Relaxed surfaces of HoP (Fm-3m)

Miller indices refer to the conventional cell with roughly a = 5.6 Å. A slab's termination, or an adsorbate's site, needn't be the most stable one. Unless it was free, the lattice is the bulk crystal's, which may come from another functional.

A (100) slab (3 Ho and 3 P atoms), relaxed in RPBE:
6
Lattice="4.021 0 0 0 4.021 0 0 0 21.0265" pbc="T T F"
P 0 0 7.632
Ho 2.01 2.01 7.77
Ho 0 0 10.513
P 2.01 2.01 10.513
Ho 2.01 2.01 13.257
P 0 0 13.395

A (100) slab with N added as an adsorbate (6 Ho, 1 N and 6 P atoms), relaxed in RPBE with the first 8 atoms held:
13
Lattice="4.021 4.021 0 -4.021 4.021 0 0 0 21.0265" pbc="T T F"
P 0 0 6.382
P 0 4.021 6.382
Ho -2.01 2.01 6.52
Ho 2.01 2.01 6.52
Ho 0 0 9.263
P -2.01 2.01 9.263
P 2.01 2.01 9.263
Ho 0 4.021 9.263
P 0 3.866 12.066
Ho -1.888 6.073 12.083
Ho 1.888 6.073 12.083
P 0 0.169 12.195
N 0 6.778 13.098
